Relaxed surfaces of AgRh2Zn3 (P4/mmm)

Miller indices refer to the conventional cell with roughly a = 3.0 Å, c = 9.2 Å. A slab's termination, or an adsorbate's site, needn't be the most stable one. Unless it was free, the lattice is the bulk crystal's, which may come from another functional.

A (001) slab (2 Ag, 4 Rh and 6 Zn atoms), relaxed in r2SCAN+rVV10 with the first 6 atoms held:
12
Lattice="3.0452 0 0 0 3.0452 0 0 0 30.6129" pbc="T T F"
Rh 0 0 11.481
Zn 1.523 1.523 12.824
Ag 0 0 14.479
Zn 1.523 1.523 16.134
Rh 0 0 17.477
Zn 1.523 1.523 18.946
Zn 1.523 1.523 7.218
Rh 0 0 8.516
Zn 1.523 1.523 10.001
Rh 0 0 20.404
Zn 1.523 1.523 21.805
Ag 0 0 23.441

A (103) slab (5 Ag, 10 Rh and 15 Zn atoms), relaxed in r2SCAN+rVV10:
30
Lattice="3.0452 0 0 0 12.778 0 0 0 23.1542" pbc="T T F"
Zn 1.523 3.933 6.956
Ag 0 6.219 7.242
Zn 1.523 12.64 7.349
Rh 0 1.966 7.416
Zn 1.523 8.545 7.363
Rh 0 10.567 7.528
Zn 1.523 1.84 9.385
Ag 0 4.102 9.352
Rh 0 8.367 9.438
Zn 1.523 6.35 9.47
Rh 0 12.586 9.512
Zn 1.523 10.47 9.565
Rh 0 6.168 11.481
Zn 1.523 12.427 11.535
Ag 0 1.892 11.577
Zn 1.523 4.136 11.619
Zn 1.523 8.281 11.577
Rh 0 10.395 11.673
Rh 0 3.976 13.642
Zn 1.523 6.092 13.59
Rh 0 8.195 13.716
Zn 1.523 10.212 13.685
Zn 1.523 1.944 13.769
Ag 0 12.46 13.802
Rh 0 5.995 15.626
Rh 0 1.819 15.738
Zn 1.523 3.922 15.805
Zn 1.523 8.017 15.791
Ag 0 10.343 15.912
Zn 1.523 12.629 16.198

A (111) slab (10 Ag, 20 Rh and 30 Zn atoms), relaxed in r2SCAN+rVV10:
60
Lattice="8.6132 0 0 2.1533 9.1899 0 0 0 24.8668" pbc="T T F"
Ag 8.602 0.168 7.35
Zn 2.19 1.742 7.592
Zn 6.406 1.738 7.601
Rh 8.607 2.945 8.042
Rh 4.297 3.036 8.063
Zn 2.126 4.387 8.272
Zn 6.474 4.379 8.276
Rh 8.6 5.747 8.716
Rh 4.312 5.768 8.681
Zn 2.147 7.033 8.734
Zn 6.457 7.052 8.785
Ag 4.31 8.641 9.145
Ag 8.604 8.631 9.163
Zn 4.303 1.041 9.54
Zn 8.611 1.096 9.732
Rh 2.174 2.407 10.02
Rh 6.434 2.397 10.026
Zn 8.612 3.841 10.435
Zn 4.303 3.861 10.42
Rh 2.147 5.307 10.718
Rh 6.46 5.29 10.727
Zn 4.307 6.624 11.006
Zn 8.607 6.617 11.047
Ag 6.458 8.187 11.318
Ag 2.15 8.162 11.372
Zn 2.148 0.562 11.729
Zn 6.462 0.55 11.742
Rh 4.306 1.855 12.028
Rh 8.612 1.869 12.087
Zn 2.153 3.334 12.433
Zn 6.46 3.334 12.433
Rh 4.307 4.798 12.78
Rh 8.614 4.812 12.838
Zn 2.158 6.105 13.138
Zn 6.458 6.117 13.124
Ag 4.31 7.695 13.495
Ag 8.615 7.67 13.549
Zn 4.312 0.05 13.819
Zn 8.613 0.043 13.861
Rh 2.159 1.36 14.149
Rh 6.459 1.378 14.14
Zn 4.308 2.826 14.432
Zn 8.617 2.806 14.447
Rh 2.133 4.26 14.847
Rh 6.486 4.271 14.841
Zn 4.308 5.571 15.134
Zn 8.616 5.626 15.327
Ag 2.15 7.216 15.721
Ag 6.469 7.226 15.704
Zn 4.313 8.824 16.132
Zn 8.616 8.805 16.082
Rh 4.32 0.92 16.151
Rh 8.608 0.899 16.186
Zn 2.181 2.28 16.595
Zn 6.446 2.288 16.591
Rh 8.623 3.631 16.804
Rh 4.313 3.723 16.825
Zn 2.116 4.925 17.274
Zn 6.514 4.93 17.266
Ag 4.317 6.499 17.517

A (104) slab (12 Ag, 24 Rh and 36 Zn atoms), relaxed in r2SCAN+rVV10:
72
Lattice="3.0452 0 0 0 30.212 0 0 0 25.2061" pbc="T T F"
Ag 0 0.033 7.323
Zn 1.523 2.302 7.619
Zn 1.523 17.371 7.758
Rh 0 4.245 8.082
Rh 0 19.353 8.067
Zn 1.523 21.415 8.144
Zn 1.523 6.311 8.179
Zn 1.523 25.457 8.212
Zn 1.523 10.376 8.289
Rh 0 8.374 8.515
Rh 0 23.476 8.476
Ag 0 27.668 8.69
Ag 0 12.58 8.872
Zn 1.523 14.854 9.293
Zn 1.523 29.856 9.436
Rh 0 1.738 9.625
Rh 0 16.84 9.684
Zn 1.523 3.815 10.085
Zn 1.523 18.944 10.073
Rh 0 5.932 10.317
Rh 0 21.068 10.279
Zn 1.523 7.966 10.448
Zn 1.523 23.106 10.413
Ag 0 25.378 10.632
Ag 0 10.222 10.699
Zn 1.523 27.582 11.029
Zn 1.523 12.456 11.089
Rh 0 14.467 11.341
Rh 0 29.566 11.43
Zn 1.523 1.436 11.704
Zn 1.523 16.527 11.779
Rh 0 3.486 12.178
Rh 0 18.612 12.156
Zn 1.523 5.509 12.306
Zn 1.523 20.643 12.26
Ag 0 7.721 12.624
Ag 0 22.864 12.582
Zn 1.523 9.942 12.946
Zn 1.523 25.075 12.9
Rh 0 27.099 13.029
Rh 0 11.973 13.05
Zn 1.523 14.057 13.427
Zn 1.523 29.148 13.502
Rh 0 1.019 13.776
Rh 0 16.117 13.865
Zn 1.523 18.128 14.117
Zn 1.523 3.003 14.177
Ag 0 20.363 14.507
Ag 0 5.206 14.574
Zn 1.523 7.478 14.793
Zn 1.523 22.618 14.758
Rh 0 9.516 14.928
Rh 0 24.653 14.889
Zn 1.523 11.64 15.133
Zn 1.523 26.77 15.121
Rh 0 13.745 15.522
Rh 0 28.847 15.581
Zn 1.523 0.729 15.77
Zn 1.523 15.731 15.913
Ag 0 18.005 16.334
Ag 0 2.917 16.517
Rh 0 7.109 16.73
Rh 0 22.211 16.691
Zn 1.523 20.209 16.917
Zn 1.523 5.127 16.994
Zn 1.523 24.274 17.027
Zn 1.523 9.17 17.063
Rh 0 11.231 17.139
Rh 0 26.34 17.125
Zn 1.523 13.214 17.448
Zn 1.523 28.283 17.587
Ag 0 0.34 17.883

A (205) slab (18 Ag, 36 Rh and 54 Zn atoms), relaxed in r2SCAN+rVV10:
108
Lattice="3.0452 0 0 0 46.9512 0 0 0 24.8302" pbc="T T F"
Zn 1.523 2.154 7.282
Rh 0 0.188 7.58
Zn 1.523 40.591 7.621
Zn 1.523 45.126 7.63
Zn 1.523 17.271 7.663
Ag 0 42.855 7.699
Ag 0 19.553 7.788
Zn 1.523 21.837 7.779
Rh 0 23.83 7.87
Zn 1.523 13.25 8.328
Rh 0 15.347 8.255
Rh 0 38.69 8.267
Zn 1.523 36.598 8.39
Zn 1.523 9.175 8.621
Zn 1.523 4.619 8.68
Ag 0 6.867 8.674
Rh 0 11.197 8.654
Zn 1.523 32.536 8.799
Rh 0 34.56 8.769
Zn 1.523 27.967 8.887
Ag 0 30.233 8.924
Rh 0 2.653 9.235
Rh 0 26.056 9.482
Zn 1.523 0.46 9.593
Rh 0 45.277 9.713
Rh 0 21.872 9.869
Zn 1.523 23.969 9.853
Zn 1.523 43.268 9.906
Ag 0 17.612 10.048
Zn 1.523 19.86 10.007
Ag 0 41.014 10.006
Zn 1.523 15.366 10.228
Zn 1.523 38.773 10.238
Rh 0 13.351 10.49
Rh 0 36.764 10.55
Rh 0 9.14 10.702
Zn 1.523 11.247 10.693
Zn 1.523 34.665 10.804
Zn 1.523 7.117 10.867
Rh 0 32.56 10.881
Ag 0 4.849 11.058
Zn 1.523 30.554 11.126
Zn 1.523 2.592 11.292
Ag 0 28.305 11.275
Zn 1.523 26.064 11.504
Rh 0 0.585 11.687
Zn 1.523 45.413 11.824
Rh 0 43.291 11.927
Rh 0 19.819 12.028
Zn 1.523 21.93 11.998
Rh 0 24.049 11.953
Zn 1.523 17.807 12.312
Zn 1.523 41.284 12.254
Ag 0 15.575 12.415
Ag 0 39.051 12.415
Zn 1.523 13.344 12.519
Zn 1.523 36.817 12.577
Zn 1.523 9.22 12.832
Rh 0 11.331 12.802
Rh 0 7.102 12.877
Rh 0 34.81 12.903
Zn 1.523 32.689 13.006
Rh 0 30.565 13.143
Zn 1.523 5.087 13.326
Zn 1.523 28.559 13.538
Ag 0 2.846 13.555
Zn 1.523 0.596 13.704
Ag 0 26.302 13.772
Rh 0 45.542 13.949
Zn 1.523 24.033 13.963
Zn 1.523 43.437 14.026
Zn 1.523 19.904 14.137
Rh 0 22.01 14.129
Rh 0 17.8 14.34
Rh 0 41.338 14.281
Zn 1.523 15.785 14.602
Zn 1.523 39.328 14.592
Zn 1.523 11.291 14.823
Ag 0 13.538 14.783
Ag 0 37.087 14.824
Zn 1.523 34.833 14.924
Zn 1.523 7.182 14.977
Rh 0 9.278 14.961
Rh 0 32.825 15.117
Zn 1.523 30.691 15.237
Rh 0 5.094 15.348
Rh 0 28.497 15.595
Ag 0 0.918 15.906
Zn 1.523 3.183 15.943
Zn 1.523 45.565 16.031
Rh 0 43.542 16.062
Rh 0 19.953 16.176
Zn 1.523 21.976 16.209
Ag 0 24.283 16.156
Zn 1.523 26.531 16.151
Zn 1.523 41.504 16.44
Zn 1.523 17.9 16.502
Rh 0 15.803 16.575
Rh 0 39.412 16.564
Rh 0 7.32 16.96
Ag 0 11.598 17.042
Zn 1.523 9.314 17.051
Ag 0 35.246 17.132
Zn 1.523 13.879 17.167
Zn 1.523 32.975 17.2
Zn 1.523 37.511 17.21
Rh 0 30.962 17.25
Zn 1.523 28.996 17.548

A (102) slab (10 Ag, 20 Rh and 30 Zn atoms), relaxed in r2SCAN+rVV10:
60
Lattice="3.0452 0 0 0 21.6251 0 0 0 26.9809" pbc="T T F"
Zn 1.523 2.642 7.35
Rh 0 0.713 7.843
Rh 0 11.644 7.943
Zn 1.523 9.665 8.09
Zn 1.523 20.342 8.099
Ag 0 7.441 8.419
Ag 0 18.117 8.424
Zn 1.523 5.222 8.53
Zn 1.523 15.863 8.516
Rh 0 3.323 9.249
Rh 0 14.025 9.289
Zn 1.523 1.177 9.818
Zn 1.523 11.991 9.892
Rh 0 9.907 10.167
Rh 0 20.694 10.158
Zn 1.523 7.932 10.612
Zn 1.523 18.726 10.604
Ag 0 5.692 10.884
Ag 0 16.482 10.851
Zn 1.523 3.472 11.295
Zn 1.523 14.276 11.288
Rh 0 1.512 11.88
Rh 0 12.315 11.951
Zn 1.523 21.05 12.243
Zn 1.523 10.226 12.265
Rh 0 8.146 12.628
Rh 0 18.97 12.618
Zn 1.523 16.976 13.029
Zn 1.523 6.167 13.086
Ag 0 3.951 13.49
Ag 0 14.764 13.49
Zn 1.523 1.735 13.895
Zn 1.523 12.552 13.952
Rh 0 10.558 14.363
Rh 0 21.382 14.353
Zn 1.523 8.477 14.738
Zn 1.523 19.302 14.716
Rh 0 17.213 15.03
Rh 0 6.39 15.101
Zn 1.523 4.431 15.686
Zn 1.523 15.252 15.693
Ag 0 2.211 16.097
Ag 0 13.046 16.13
Zn 1.523 10.802 16.376
Zn 1.523 21.595 16.369
Rh 0 8.833 16.823
Rh 0 19.621 16.814
Zn 1.523 17.537 17.089
Zn 1.523 6.726 17.162
Rh 0 4.58 17.732
Rh 0 15.503 17.691
Zn 1.523 2.68 18.451
Zn 1.523 13.665 18.465
Ag 0 0.462 18.562
Ag 0 11.411 18.557
Zn 1.523 9.185 18.882
Zn 1.523 19.863 18.89
Rh 0 17.884 19.038
Rh 0 7.19 19.138
Zn 1.523 5.261 19.63

A (215) slab (10 Ag, 20 Rh and 30 Zn atoms), relaxed in r2SCAN+rVV10:
60
Lattice="6.8093 0 0 0 11.2332 0 0 0 25.3909" pbc="T T F"
Zn 6.124 11.044 7.312
Rh 4.049 9.65 7.718
Ag 5.364 2.507 7.919
Zn 2.01 8.097 7.913
Zn 3.361 0.741 8.244
Zn 4.711 5.113 8.317
Rh 6.787 6.552 8.326
Rh 1.377 10.442 8.642
Ag 2.737 3.302 8.855
Zn 6.164 8.91 8.932
Zn 0.719 1.547 9.24
Zn 2.113 5.833 9.344
Rh 4.091 7.355 9.264
Rh 5.456 0.105 9.679
Ag 0.058 4.116 9.783
Zn 3.404 9.744 10.105
Zn 4.764 2.418 10.449
Rh 1.36 8.113 10.427
Rh 2.715 0.922 10.718
Zn 6.09 6.654 10.676
Ag 4.053 4.96 11.046
Zn 0.69 10.551 11.123
Zn 2.018 3.237 11.466
Rh 5.477 8.985 11.488
Rh 0.013 1.735 11.743
Zn 3.436 7.491 11.71
Ag 1.363 5.773 12.101
Zn 4.77 0.165 12.167
Zn 6.125 4.055 12.508
Rh 2.743 9.794 12.559
Rh 4.067 2.589 12.832
Zn 0.685 8.328 12.882
Zn 2.039 0.985 13.224
Ag 5.447 6.61 13.29
Rh 6.796 10.648 13.648
Zn 3.374 4.892 13.681
Rh 1.332 3.398 13.902
Zn 4.791 9.146 13.925
Zn 6.119 1.832 14.268
Ag 2.757 7.423 14.345
Rh 4.094 0.228 14.672
Zn 0.719 5.729 14.715
Zn 2.045 9.965 14.942
Rh 5.45 4.27 14.964
Zn 3.405 2.639 15.286
Ag 6.751 8.267 15.608
Rh 1.353 1.045 15.711
Zn 4.696 6.55 16.047
Rh 2.719 5.028 16.126
Zn 6.09 10.836 16.151
Zn 0.646 3.473 16.459
Ag 4.073 9.082 16.536
Rh 5.433 1.941 16.749
Zn 3.448 0.408 17.147
Rh 0.023 5.831 17.065
Zn 2.098 7.27 17.074
Zn 4.799 4.286 17.478
Ag 1.445 9.876 17.472
Rh 2.76 2.733 17.673
Zn 0.686 1.339 18.079

A (107) slab (9 Ag, 18 Rh and 27 Zn atoms), relaxed in r2SCAN+rVV10 with the first 24 atoms held:
54
Lattice="3.0452 0 0 0 23.113 0 0 0 27.5871" pbc="T T F"
Rh 0 5.103 11.497
Zn 1.523 16.732 11.669
Zn 1.523 0.322 11.908
Ag 0 11.879 11.908
Zn 1.523 7.026 12.147
Rh 0 18.655 12.319
Rh 0 2.294 12.675
Zn 1.523 13.923 12.846
Ag 0 9.07 13.085
Zn 1.523 20.627 13.085
Zn 1.523 4.218 13.325
Rh 0 15.846 13.496
Rh 0 22.599 13.852
Zn 1.523 11.114 14.023
Ag 0 6.262 14.263
Zn 1.523 17.818 14.263
Zn 1.523 1.409 14.502
Rh 0 13.038 14.673
Rh 0 19.79 15.029
Zn 1.523 8.306 15.201
Ag 0 3.453 15.44
Zn 1.523 15.01 15.44
Zn 1.523 21.714 15.679
Rh 0 10.229 15.851
Ag 0 23.077 7.345
Zn 1.523 2.144 8.114
Ag 0 20.239 8.348
Rh 0 3.979 8.925
Zn 1.523 22.254 9.332
Zn 1.523 5.984 9.525
Ag 0 17.462 9.555
Rh 0 1.131 9.945
Rh 0 7.91 10.397
Zn 1.523 19.509 10.446
Ag 0 14.688 10.743
Zn 1.523 3.104 10.756
Zn 1.523 9.886 10.786
Rh 0 21.45 11.182
Rh 0 16.994 16.223
Zn 1.523 5.52 16.32
Ag 0 0.717 16.621
Zn 1.523 12.211 16.625
Zn 1.523 18.904 16.825
Rh 0 7.423 17.015
Rh 0 14.192 17.406
Zn 1.523 2.665 17.754
Zn 1.523 9.419 17.764
Zn 1.523 16.101 18.008
Rh 0 4.644 18.09
Rh 0 11.395 18.589
Zn 1.523 6.545 18.985
Zn 1.523 13.3 19.189
Rh 0 8.531 19.593
Zn 1.523 10.41 20.324

A (205) slab (9 Ag, 18 Rh and 27 Zn atoms), relaxed in r2SCAN+rVV10 with the first 20 atoms held:
54
Lattice="3.0452 0 0 0 23.4756 0 0 0 24.624" pbc="T T F"
Rh 0 13.293 10.471
Zn 1.523 11.188 10.677
Rh 0 9.082 10.883
Zn 1.523 7.072 11.171
Zn 1.523 2.578 11.342
Ag 0 4.825 11.256
Rh 0 0.568 11.629
Zn 1.523 21.938 11.836
Rh 0 19.832 12.042
Zn 1.523 17.823 12.33
Ag 0 15.575 12.415
Zn 1.523 13.328 12.5
Rh 0 11.318 12.788
Zn 1.523 9.212 12.995
Rh 0 7.107 13.201
Zn 1.523 5.097 13.489
Ag 0 2.85 13.574
Zn 1.523 0.602 13.659
Rh 0 22.068 13.947
Zn 1.523 19.963 14.153
Zn 1.523 2.186 7.329
Rh 0 0.209 7.569
Zn 1.523 21.675 7.632
Zn 1.523 17.168 7.66
Ag 0 19.413 7.789
Zn 1.523 13.16 8.315
Rh 0 15.258 8.258
Rh 0 11.107 8.663
Zn 1.523 4.617 8.823
Zn 1.523 9.092 8.788
Ag 0 6.828 8.941
Rh 0 2.654 9.295
Zn 1.523 0.448 9.569
Rh 0 21.783 9.715
Zn 1.523 19.79 10.015
Ag 0 17.546 10.073
Zn 1.523 15.307 10.234
Rh 0 17.853 14.353
Zn 1.523 15.832 14.596
Zn 1.523 11.33 14.819
Ag 0 13.581 14.761
Rh 0 9.33 15.128
Zn 1.523 7.204 15.251
Rh 0 5.099 15.509
Ag 0 0.902 15.873
Zn 1.523 3.16 15.983
Zn 1.523 22.075 16.038
Rh 0 20.047 16.164
Zn 1.523 17.989 16.509
Rh 0 15.879 16.568
Ag 0 11.679 17.044
Zn 1.523 13.955 17.148
Rh 0 7.395 17.197
Zn 1.523 9.389 17.211
